Relaxed structures from a DFT study of the Pd3Si-terminated Fe2P-type Pd2Si(0001) / 2.8 O atoms per nm² / Pd3Si2-terminated Fe2P-type Pd2Si(0001) junction

They can include metastable forms and reference structures, such as a clean host or a free molecule. Learned potentials proposed many of the starting structures, and made any amorphous part.

The stack (O3Pd124Si62), relaxed in r2SCAN under constraints:
189
Lattice="11.2092 0 0 -5.6046 9.7074 0 0 0 37" pbc="T T F"
Si 7.473 0 6.5
Pd 1.868 0.689 6.5
Pd 5.267 1.274 6.5
Pd 9.679 1.274 6.5
Si 1.868 3.236 6.5
Pd 7.473 3.925 6.5
Pd -0.338 4.509 6.5
Pd 4.074 4.509 6.5
Si -3.736 6.472 6.5
Pd 1.868 7.16 6.5
Pd -1.531 7.745 6.5
Pd 5.267 7.745 6.5
Si 0 0 8.251
Si 3.736 0 8.251
Pd 7.473 1.713 8.251
Pd 0.385 2.379 8.251
Pd 3.352 2.379 8.251
Si -1.868 3.236 8.251
Si 5.605 3.236 8.251
Pd 1.868 4.949 8.251
Pd -2.253 5.615 8.251
Pd 5.989 5.615 8.251
Si 0 6.472 8.251
Si 3.736 6.472 8.251
Pd -3.736 8.185 8.251
Pd 0.385 8.851 8.251
Pd 3.352 8.851 8.251
Si 7.473 0 10.001
Pd 1.868 0.689 10.001
Pd 5.267 1.274 10.001
Pd 9.679 1.274 10.001
Si 1.868 3.236 10.001
Pd 7.473 3.925 10.001
Pd -0.338 4.509 10.001
Pd 4.074 4.509 10.001
Si -3.736 6.472 10.001
Pd 1.868 7.16 10.001
Pd -1.531 7.745 10.001
Pd 5.267 7.745 10.001
Si 0 0.011 11.695
Pd 0.379 2.413 11.727
Si 5.581 3.234 11.724
Pd 1.879 4.948 11.737
Si 3.761 6.498 11.712
Pd -3.73 8.18 11.744
Pd 3.368 8.897 11.716
Si -1.849 9.681 11.737
Pd 7.446 1.719 11.782
Pd 3.335 2.346 11.827
Si 9.32 3.241 11.759
Pd -2.275 5.619 11.766
Pd 5.989 5.613 11.757
Si 0 6.446 11.763
Pd 0.414 8.802 11.762
Pd 1.502 0.587 13.547
Pd 5.233 1.084 13.535
Pd 9.699 1.336 13.497
Si 1.78 3.293 13.495
Pd 7.439 3.947 13.549
Pd -0.355 4.552 13.51
Si 7.441 6.506 13.535
Pd 2.117 7.142 13.466
Pd -1.565 7.753 13.51
Pd 5.258 7.791 13.494
Si 1.934 9.676 13.507
Pd 4.065 4.566 13.552
Pd 3.246 2.282 15.019
Si 5.503 3.164 14.969
Si -1.909 9.572 15.117
Pd 7.444 1.7 15.217
Si 9.321 3.259 15.214
Pd 0.512 8.658 15.185
Pd 0.388 2.448 15.315
Pd 1.896 4.978 15.266
Pd -2.26 5.657 15.277
Pd 6.024 5.669 15.276
Si 3.752 6.556 15.259
Pd 3.398 8.954 15.31
Pd -3.797 8.17 15.381
Si 0.018 6.395 15.453
Si 0.02 0.06 15.596
O 5.531 3.603 16.601
Pd 5.095 0.897 16.689
Pd 9.642 1.451 17.03
Pd -1.47 7.731 17.019
Si 7.487 0.073 17.073
Pd 2.165 0.764 17.11
Si 1.921 3.163 17.056
Pd 2.034 7.243 17.129
Pd 5.138 7.636 17.072
Pd 7.995 3.91 17.169
Pd -0.188 4.567 17.151
Si -3.725 6.481 17.158
O 3.242 3.983 17.644
Si 4.828 3.831 18.09
Si 3.924 0.804 18.783
Pd 0.543 2.344 18.842
O 4.794 2.329 18.774
Si 0.025 6.634 18.816
Pd -3.781 8.249 18.804
Pd 0.361 9.006 18.832
Pd 7.48 1.764 18.893
Si -1.754 3.224 18.917
Pd -2.173 5.733 18.905
Pd 3.425 9.075 18.883
Pd 1.865 5.177 18.998
Pd 5.984 5.664 18.956
Si 3.814 6.731 19.023
Pd 2.297 0.847 20.493
Si 7.499 0.116 20.63
Si 1.921 3.294 20.594
Pd -0.376 4.406 20.639
Si -3.622 6.657 20.599
Pd 1.919 7.345 20.649
Pd 9.708 1.471 20.691
Pd 7.687 4.006 20.656
Pd 4.044 4.724 20.726
Pd -1.379 7.789 20.68
Pd 5.311 7.875 20.685
Pd 5.245 1.193 20.864
Si 5.674 3.374 22.238
Si 0.055 0.103 22.257
Pd 6.091 5.728 22.342
Pd 7.502 1.827 22.42
Pd 0.505 2.427 22.395
Pd 3.418 2.553 22.44
Si -1.801 3.326 22.418
Pd 1.86 5.071 22.364
Pd -2.196 5.735 22.422
Si 0.028 6.573 22.396
Si 3.799 6.61 22.379
Pd -3.661 8.336 22.367
Pd 3.402 8.995 22.396
Si 3.804 0.123 22.495
Pd 0.476 8.904 22.5
Pd 9.747 1.408 24.148
Si 1.925 3.371 24.144
Pd -0.291 4.59 24.143
Pd 4.119 4.701 24.133
Si -3.698 6.593 24.131
Pd 5.332 7.87 24.133
Si 7.555 0.127 24.16
Pd 1.961 0.799 24.174
Pd 5.321 1.395 24.178
Pd 7.509 4.041 24.161
Pd 2.008 7.252 24.174
Pd -1.491 7.862 24.173
Si 0.065 0.12 25.899
Si 3.801 0.12 25.899
Pd 7.538 1.833 25.899
Pd 0.45 2.499 25.899
Pd 3.417 2.499 25.899
Si -1.803 3.355 25.899
Si 5.669 3.355 25.899
Pd 1.933 5.068 25.899
Pd -2.188 5.735 25.899
Pd 6.054 5.735 25.899
Si 0.065 6.591 25.899
Si 3.801 6.591 25.899
Pd -3.672 8.304 25.899
Pd 0.45 8.971 25.899
Pd 3.417 8.971 25.899
Si 7.538 0.12 27.65
Pd 1.933 0.808 27.65
Pd 5.332 1.393 27.65
Pd 9.743 1.393 27.65
Si 1.933 3.355 27.65
Pd 7.538 4.044 27.65
Pd -0.273 4.629 27.65
Pd 4.139 4.629 27.65
Si -3.672 6.591 27.65
Pd 1.933 7.28 27.65
Pd -1.466 7.865 27.65
Pd 5.332 7.865 27.65
Si 0.065 0.12 29.4
Si 3.801 0.12 29.4
Pd 7.538 1.833 29.4
Pd 0.45 2.499 29.4
Pd 3.417 2.499 29.4
Si -1.803 3.355 29.4
Si 5.669 3.355 29.4
Pd 1.933 5.068 29.4
Pd -2.188 5.735 29.4
Pd 6.054 5.735 29.4
Si 0.065 6.591 29.4
Si 3.801 6.591 29.4
Pd -3.672 8.304 29.4
Pd 0.45 8.971 29.4
Pd 3.417 8.971 29.4

The stack (O3Pd126Si63), relaxed in r2SCAN under constraints:
192
Lattice="11.2092 0 0 -5.6046 9.7074 0 0 0 37" pbc="T T F"
Si 7.473 0 6.5
Pd 1.868 0.689 6.5
Pd 5.267 1.274 6.5
Pd 9.679 1.274 6.5
Si 1.868 3.236 6.5
Pd 7.473 3.925 6.5
Pd -0.338 4.509 6.5
Pd 4.074 4.509 6.5
Si -3.736 6.472 6.5
Pd 1.868 7.16 6.5
Pd -1.531 7.745 6.5
Pd 5.267 7.745 6.5
Si 0 0 8.251
Si 3.736 0 8.251
Pd 7.473 1.713 8.251
Pd 0.385 2.379 8.251
Pd 3.352 2.379 8.251
Si -1.868 3.236 8.251
Si 5.605 3.236 8.251
Pd 1.868 4.949 8.251
Pd -2.253 5.615 8.251
Pd 5.989 5.615 8.251
Si 0 6.472 8.251
Si 3.736 6.472 8.251
Pd -3.736 8.185 8.251
Pd 0.385 8.851 8.251
Pd 3.352 8.851 8.251
Si 7.473 0 10.001
Pd 1.868 0.689 10.001
Pd 5.267 1.274 10.001
Pd 9.679 1.274 10.001
Si 1.868 3.236 10.001
Pd 7.473 3.925 10.001
Pd -0.338 4.509 10.001
Pd 4.074 4.509 10.001
Si -3.736 6.472 10.001
Pd 1.868 7.16 10.001
Pd -1.531 7.745 10.001
Pd 5.267 7.745 10.001
Si 5.604 3.228 11.649
Si 3.73 6.486 11.636
Si 0.021 0.019 11.664
Pd 0.383 2.406 11.734
Si 9.339 3.23 11.732
Si -0.022 6.466 11.681
Pd 0.371 8.879 11.714
Si -1.865 9.704 11.72
Pd 7.461 1.729 11.774
Pd 3.323 2.341 11.759
Pd 1.858 4.941 11.804
Pd -2.26 5.599 11.765
Pd 5.996 5.63 11.806
Pd -3.671 8.164 11.753
Pd 3.348 8.873 11.794
Pd 1.667 7.219 13.447
Si 7.446 0.055 13.535
Pd 1.669 0.662 13.487
Pd 5.249 1.167 13.533
Pd 4.136 4.336 13.471
Pd 5.4 7.98 13.478
Pd 9.658 1.396 13.572
Si 1.815 3.19 13.566
Pd 7.555 3.916 13.639
Pd -0.477 4.359 13.602
Si -3.65 6.468 13.558
Pd -1.449 7.662 13.557
Si 3.74 6.499 14.415
Si 5.637 3.18 14.99
Pd 1.834 5.058 15.147
Pd 3.375 2.213 15.202
Pd 5.988 5.816 15.224
Si -0.076 6.427 15.241
Pd 3.334 8.873 15.191
Si 0.001 0.059 15.257
Pd -3.649 8.206 15.271
Pd 7.427 1.642 15.409
Pd 0.458 2.39 15.43
Si 9.347 3.187 15.423
Pd 0.426 8.835 15.353
Si -1.801 9.64 15.399
Pd -2.289 5.624 15.451
O 5.607 3.878 16.534
Pd 3.651 6.725 16.662
O 3.121 3.912 16.86
Pd 9.685 1.146 17.102
Pd 2.057 0.65 17.217
Si -3.729 6.602 17.184
Pd -1.631 7.869 17.237
Pd 5.613 8.37 17.189
Si 1.878 9.49 17.187
Pd 5.085 0.955 17.289
Pd 7.92 3.723 17.307
Pd -0.351 4.362 17.268
Pd 1.091 6.932 17.257
Si 1.739 3.076 17.355
Si 4.525 3.866 17.805
O 4.638 5.48 18.245
Pd 7.619 1.385 18.986
Pd -2.354 5.61 19.015
Pd 3.336 8.527 18.985
Pd 0.295 2.217 19.078
Si 9.296 3.127 19.093
Pd 0.394 8.754 19.123
Si -1.884 9.628 19.097
Pd 1.718 4.835 19.235
Si -0.123 6.371 19.237
Pd -3.731 8.074 19.156
Pd 3.212 2.265 19.253
Si 5.534 9.548 19.269
Si 3.782 6.237 19.481
Pd 5.743 3.09 19.588
Pd 5.281 7.55 20.838
Pd 1.683 0.551 20.937
Pd 9.671 1.05 20.891
Si 1.708 3.1 20.941
Pd -0.521 4.315 20.898
Si 7.472 6.321 20.864
Pd 1.727 7.031 20.92
Pd -1.547 7.622 20.911
Si 1.846 9.548 20.862
Pd 5.062 0.852 20.997
Pd 7.841 3.825 20.954
Pd 3.838 4.506 21.078
Si 5.568 3.08 22.201
Pd 7.401 1.573 22.603
Pd 5.974 5.432 22.6
Pd 3.306 8.682 22.647
Pd 3.288 2.247 22.658
Pd 0.292 2.262 22.721
Pd 1.698 4.825 22.727
Pd -3.799 8.046 22.663
Pd 0.374 8.689 22.742
Si -1.928 9.56 22.744
Si 5.544 9.582 22.717
Si 9.277 3.135 22.82
Pd -2.288 5.565 22.757
Si 3.68 6.313 22.76
Si -0.071 6.373 22.758
Pd 1.816 0.558 24.431
Pd 5.2 1.148 24.429
Pd 9.589 1.135 24.428
Si 1.833 3.102 24.428
Pd 7.412 3.78 24.426
Pd 4.011 4.404 24.414
Si 7.373 6.334 24.425
Pd 5.199 7.584 24.415
Si 1.812 9.605 24.419
Pd -0.419 4.369 24.492
Pd 1.841 7.034 24.469
Pd -1.619 7.669 24.466
Pd 7.408 1.586 26.185
Pd 0.319 2.252 26.185
Pd 3.287 2.252 26.185
Si 5.539 3.109 26.185
Si 9.276 3.109 26.185
Pd 1.803 4.822 26.185
Pd -2.318 5.488 26.185
Pd 5.924 5.488 26.185
Si -0.065 6.345 26.185
Si 3.671 6.345 26.185
Pd -3.802 8.058 26.185
Pd 0.319 8.724 26.185
Pd 3.287 8.724 26.185
Si -1.933 9.58 26.185
Si 5.539 9.58 26.185
Pd 1.803 0.562 27.936
Pd 5.202 1.146 27.936
Pd 9.613 1.146 27.936
Si 1.803 3.109 27.936
Pd 7.408 3.798 27.936
Pd -0.403 4.382 27.936
Pd 4.009 4.382 27.936
Si 7.408 6.345 27.936
Pd 1.803 7.033 27.936
Pd -1.596 7.618 27.936
Pd 5.202 7.618 27.936
Si 1.803 9.58 27.936
Pd 7.408 1.586 29.686
Pd 0.319 2.252 29.686
Pd 3.287 2.252 29.686
Si 5.539 3.109 29.686
Si 9.276 3.109 29.686
Pd 1.803 4.822 29.686
Pd -2.318 5.488 29.686
Pd 5.924 5.488 29.686
Si -0.065 6.345 29.686
Si 3.671 6.345 29.686
Pd -3.802 8.058 29.686
Pd 0.319 8.724 29.686
Pd 3.287 8.724 29.686
Si -1.933 9.58 29.686
Si 5.539 9.58 29.686

The stack (O3Pd126Si63), relaxed in r2SCAN under constraints:
192
Lattice="11.2092 0 0 -5.6046 9.7074 0 0 0 37" pbc="T T F"
Si 7.473 0 6.5
Pd 1.868 0.689 6.5
Pd 5.267 1.274 6.5
Pd 9.679 1.274 6.5
Si 1.868 3.236 6.5
Pd 7.473 3.925 6.5
Pd -0.338 4.509 6.5
Pd 4.074 4.509 6.5
Si -3.736 6.472 6.5
Pd 1.868 7.16 6.5
Pd -1.531 7.745 6.5
Pd 5.267 7.745 6.5
Si 0 0 8.251
Si 3.736 0 8.251
Pd 7.473 1.713 8.251
Pd 0.385 2.379 8.251
Pd 3.352 2.379 8.251
Si -1.868 3.236 8.251
Si 5.605 3.236 8.251
Pd 1.868 4.949 8.251
Pd -2.253 5.615 8.251
Pd 5.989 5.615 8.251
Si 0 6.472 8.251
Si 3.736 6.472 8.251
Pd -3.736 8.185 8.251
Pd 0.385 8.851 8.251
Pd 3.352 8.851 8.251
Si 7.473 0 10.001
Pd 1.868 0.689 10.001
Pd 5.267 1.274 10.001
Pd 9.679 1.274 10.001
Si 1.868 3.236 10.001
Pd 7.473 3.925 10.001
Pd -0.338 4.509 10.001
Pd 4.074 4.509 10.001
Si -3.736 6.472 10.001
Pd 1.868 7.16 10.001
Pd -1.531 7.745 10.001
Pd 5.267 7.745 10.001
Si -0.001 6.461 11.644
Si 0.008 -0.001 11.739
Si 3.742 0.007 11.715
Pd 7.463 1.708 11.744
Pd 3.352 2.378 11.733
Si 5.601 3.237 11.702
Si 9.336 3.22 11.702
Pd 5.982 5.627 11.732
Si 3.747 6.485 11.703
Pd 0.404 2.37 11.759
Pd 1.889 4.952 11.789
Pd -2.265 5.605 11.794
Pd -3.739 8.174 11.755
Pd 0.387 8.84 11.788
Pd 3.349 8.874 11.755
Si 7.464 0.054 13.531
Pd 1.944 0.672 13.5
Pd 5.278 1.336 13.542
Pd 9.654 1.321 13.494
Si 1.942 3.198 13.523
Pd 7.301 3.893 13.526
Pd 4.196 4.375 13.532
Pd -0.344 4.454 13.498
Si 7.395 6.455 13.517
Pd 2.003 7.173 13.535
Pd 5.249 7.736 13.506
Pd -1.573 7.8 13.531
Si 0.029 6.465 14.72
Si 9.32 3.23 15.072
Si 0.014 0.001 15.245
Si 3.754 0.006 15.179
Pd 0.43 2.358 15.199
Pd 1.952 4.895 15.236
Pd -2.375 5.606 15.205
Si 3.763 6.494 15.205
Pd 3.365 8.918 15.232
Pd -3.749 8.169 15.253
Pd 0.433 8.846 15.289
Pd 7.492 1.727 15.356
Pd 3.332 2.343 15.396
Si 5.588 3.244 15.363
Pd 5.964 5.661 15.373
O -0.194 6.103 16.359
Pd 1.609 0.64 17.108
Pd 9.837 1.091 17.138
Pd 5.277 1.205 17.086
Si 1.718 3.21 17.102
Pd -0.815 3.9 17.085
Pd 7.434 3.967 17.116
Pd 4.041 4.539 17.106
Si -3.714 6.591 17.118
Pd 5.331 7.963 17.105
Si 1.99 9.7 17.111
Pd 2.411 7.199 17.152
Pd -1.767 8.279 17.185
Si 0.143 6.875 17.797
Si 5.561 3.198 18.41
Pd 3.278 2.321 18.797
Pd 5.994 5.753 18.816
Pd 7.483 1.681 18.863
Pd 1.906 4.846 18.908
Pd -2.39 5.694 18.95
O -0.165 5.784 18.924
Pd 0.473 8.887 18.903
Pd 0.411 2.368 19.046
Si 9.287 3.211 19.019
Si 3.728 6.476 19.014
Pd -3.789 8.213 19.05
Si 0.002 0.026 19.078
Si 3.741 0.004 19.06
Pd 3.385 8.908 19.061
O 5.577 3.534 20.059
Si 7.457 0.023 20.775
Pd 1.97 0.732 20.778
Pd 5.084 0.946 20.835
Pd 9.611 1.367 20.781
Si 1.9 3.274 20.761
Si 7.456 6.463 20.78
Pd 2.014 7.185 20.84
Pd 5.238 7.674 20.8
Pd -1.599 7.894 20.844
Pd 7.91 3.912 20.892
Pd -0.453 4.346 20.903
Pd 3.861 4.958 20.911
Si 5.606 3.255 21.777
Si -0.004 6.497 22.393
Si 0.005 0.014 22.523
Pd 7.358 1.758 22.532
Pd 3.442 2.476 22.519
Si 3.73 0.004 22.637
Pd 0.434 2.336 22.571
Pd 1.767 4.955 22.596
Pd 6.017 5.532 22.577
Pd -2.228 5.73 22.598
Pd -3.784 8.203 22.564
Pd 0.443 8.805 22.59
Pd 3.377 8.929 22.579
Si -1.825 3.251 22.669
Si 3.719 6.534 22.692
Si 7.458 0.043 24.312
Pd 1.955 0.72 24.314
Pd 5.193 1.197 24.343
Pd 9.635 1.354 24.311
Si 1.894 3.254 24.308
Pd 7.605 3.928 24.342
Pd -0.363 4.494 24.344
Pd 4.02 4.633 24.34
Si -3.737 6.483 24.318
Pd 1.906 7.18 24.342
Pd 5.259 7.733 24.322
Pd -1.543 7.81 24.342
Si 0.003 0.023 26.074
Si 3.739 0.023 26.074
Pd 7.476 1.736 26.074
Pd 0.388 2.402 26.074
Pd 3.355 2.402 26.074
Si -1.865 3.259 26.074
Si 5.608 3.259 26.074
Pd 1.871 4.972 26.074
Pd -2.25 5.638 26.074
Pd 5.992 5.638 26.074
Si 0.003 6.494 26.074
Si 3.739 6.494 26.074
Pd -3.733 8.207 26.074
Pd 0.388 8.874 26.074
Pd 3.355 8.874 26.074
Si 7.476 0.023 27.824
Pd 1.871 0.712 27.824
Pd 5.27 1.296 27.824
Pd 9.682 1.296 27.824
Si 1.871 3.259 27.824
Pd 7.476 3.947 27.824
Pd -0.335 4.532 27.824
Pd 4.077 4.532 27.824
Si -3.733 6.494 27.824
Pd 1.871 7.183 27.824
Pd -1.528 7.768 27.824
Pd 5.27 7.768 27.824
Si 0.003 0.023 29.575
Si 3.739 0.023 29.575
Pd 7.476 1.736 29.575
Pd 0.388 2.402 29.575
Pd 3.355 2.402 29.575
Si -1.865 3.259 29.575
Si 5.608 3.259 29.575
Pd 1.871 4.972 29.575
Pd -2.25 5.638 29.575
Pd 5.992 5.638 29.575
Si 0.003 6.494 29.575
Si 3.739 6.494 29.575
Pd -3.733 8.207 29.575
Pd 0.388 8.874 29.575
Pd 3.355 8.874 29.575

The stack (O3Pd126Si63), relaxed in r2SCAN under constraints:
192
Lattice="11.2092 0 0 -5.6046 9.7074 0 0 0 37" pbc="T T F"
Si 7.473 0 6.5
Pd 1.868 0.689 6.5
Pd 5.267 1.274 6.5
Pd 9.679 1.274 6.5
Si 1.868 3.236 6.5
Pd 7.473 3.925 6.5
Pd -0.338 4.509 6.5
Pd 4.074 4.509 6.5
Si -3.736 6.472 6.5
Pd 1.868 7.16 6.5
Pd -1.531 7.745 6.5
Pd 5.267 7.745 6.5
Si 0 0 8.251
Si 3.736 0 8.251
Pd 7.473 1.713 8.251
Pd 0.385 2.379 8.251
Pd 3.352 2.379 8.251
Si -1.868 3.236 8.251
Si 5.605 3.236 8.251
Pd 1.868 4.949 8.251
Pd -2.253 5.615 8.251
Pd 5.989 5.615 8.251
Si 0 6.472 8.251
Si 3.736 6.472 8.251
Pd -3.736 8.185 8.251
Pd 0.385 8.851 8.251
Pd 3.352 8.851 8.251
Si 7.473 0 10.001
Pd 1.868 0.689 10.001
Pd 5.267 1.274 10.001
Pd 9.679 1.274 10.001
Si 1.868 3.236 10.001
Pd 7.473 3.925 10.001
Pd -0.338 4.509 10.001
Pd 4.074 4.509 10.001
Si -3.736 6.472 10.001
Pd 1.868 7.16 10.001
Pd -1.531 7.745 10.001
Pd 5.267 7.745 10.001
Si 0.01 6.471 11.642
Si 3.725 0.004 11.711
Si 11.207 0.001 11.736
Pd 7.477 1.716 11.733
Pd 3.341 2.368 11.733
Si 5.604 3.229 11.705
Si 9.336 3.235 11.714
Pd 5.999 5.606 11.746
Si 3.756 6.473 11.703
Pd 0.393 2.376 11.751
Pd 1.883 4.942 11.793
Pd -2.248 5.622 11.785
Pd -3.75 8.172 11.754
Pd 0.373 8.863 11.789
Pd 3.349 8.87 11.758
Si 7.472 0.08 13.519
Pd 1.879 0.676 13.509
Pd 9.657 1.336 13.506
Pd 5.316 1.432 13.523
Si 1.911 3.17 13.517
Pd 7.42 3.902 13.547
Pd -0.373 4.437 13.525
Pd 4.183 4.372 13.528
Si 7.431 6.438 13.531
Pd 1.928 7.176 13.495
Pd 5.241 7.702 13.493
Pd -1.606 7.841 13.531
Si -0.003 6.491 14.723
Si 3.751 6.449 15.074
Si 3.712 0.004 15.195
Si 11.202 0.009 15.249
Si 9.322 3.242 15.177
Pd 1.925 4.844 15.195
Pd -3.792 8.165 15.233
Pd 0.397 8.931 15.218
Pd 3.346 8.89 15.201
Pd 0.397 2.377 15.263
Si 5.6 3.212 15.349
Pd -2.272 5.658 15.292
Pd 7.507 1.706 15.394
Pd 3.32 2.328 15.368
Pd 5.969 5.626 15.351
O 0.414 6.474 16.365
Pd 1.646 0.641 17.114
Pd 9.837 1.064 17.107
Pd 5.24 1.175 17.08
Si 1.746 3.193 17.121
Pd 7.513 3.965 17.072
Pd 4.036 4.465 17.084
Si -3.782 6.582 17.11
Pd 2.645 7.042 17.097
Pd 5.355 7.973 17.125
Si 1.96 9.562 17.1
Pd -0.717 4.019 17.204
Pd -1.833 8.206 17.166
Si -0.436 6.377 17.793
Si 5.632 3.191 18.328
Pd 7.538 1.653 18.783
Pd 3.253 2.324 18.822
Pd 6.005 5.637 18.842
Pd -2.342 5.656 18.919
O 0.647 6.655 18.935
Pd 0.452 8.915 18.922
Si 3.76 0.005 19.044
Pd 1.868 4.785 18.956
Pd 3.357 8.861 19.048
Si 5.583 9.691 19.045
Pd 0.379 2.317 19.051
Si 9.287 3.236 19.093
Si 3.771 6.386 19.051
Pd -3.803 8.181 19.062
O 5.425 3.121 19.945
Si 7.432 0.013 20.743
Pd 1.957 0.697 20.788
Pd 9.577 1.339 20.772
Si 1.897 3.214 20.762
Pd 7.699 3.89 20.828
Pd -0.45 4.362 20.823
Si 7.437 6.421 20.761
Pd 5.215 7.606 20.781
Pd -1.622 7.888 20.811
Pd 5.076 1.019 20.874
Pd 3.961 4.742 20.878
Pd 2.105 7.096 20.87
Si -0.018 6.443 22.361
Pd 0.386 2.317 22.535
Pd -2.249 5.678 22.543
Pd -3.811 8.164 22.546
Pd 0.43 8.756 22.538
Pd 3.364 8.892 22.543
Si 5.588 9.691 22.505
Pd 7.401 1.696 22.567
Pd 3.353 2.397 22.598
Si 9.334 3.223 22.566
Pd 1.767 4.898 22.562
Pd 6.006 5.552 22.59
Si 3.709 6.469 22.603
Si -1.892 9.657 22.59
Si 5.588 3.218 22.871
Pd 1.843 0.659 24.321
Pd 5.218 1.165 24.31
Pd 9.653 1.274 24.322
Si 1.812 3.212 24.309
Pd 7.554 3.913 24.311
Pd -0.408 4.443 24.311
Pd 4.001 4.557 24.316
Si -3.738 6.474 24.307
Pd 1.91 7.124 24.311
Pd 5.234 7.719 24.321
Pd -1.564 7.783 24.308
Si 1.859 9.664 24.301
Pd 7.452 1.69 26.064
Pd 0.364 2.357 26.064
Pd 3.331 2.357 26.064
Si 5.584 3.213 26.064
Si 9.321 3.213 26.064
Pd 1.848 4.926 26.064
Pd -2.273 5.593 26.064
Pd 5.969 5.593 26.064
Si -0.02 6.449 26.064
Si 3.716 6.449 26.064
Pd -3.757 8.162 26.064
Pd 0.364 8.828 26.064
Pd 3.331 8.828 26.064
Si -1.889 9.685 26.064
Si 5.584 9.685 26.064
Pd 1.848 0.666 27.814
Pd 5.247 1.251 27.814
Pd 9.658 1.251 27.814
Si 1.848 3.213 27.814
Pd 7.452 3.902 27.814
Pd -0.358 4.487 27.814
Pd 4.054 4.487 27.814
Si 7.452 6.449 27.814
Pd 1.848 7.138 27.814
Pd -1.551 7.723 27.814
Pd 5.247 7.723 27.814
Si 1.848 9.685 27.814
Pd 7.452 1.69 29.565
Pd 0.364 2.357 29.565
Pd 3.331 2.357 29.565
Si 5.584 3.213 29.565
Si 9.321 3.213 29.565
Pd 1.848 4.926 29.565
Pd -2.273 5.593 29.565
Pd 5.969 5.593 29.565
Si -0.02 6.449 29.565
Si 3.716 6.449 29.565
Pd -3.757 8.162 29.565
Pd 0.364 8.828 29.565
Pd 3.331 8.828 29.565
Si -1.889 9.685 29.565
Si 5.584 9.685 29.565
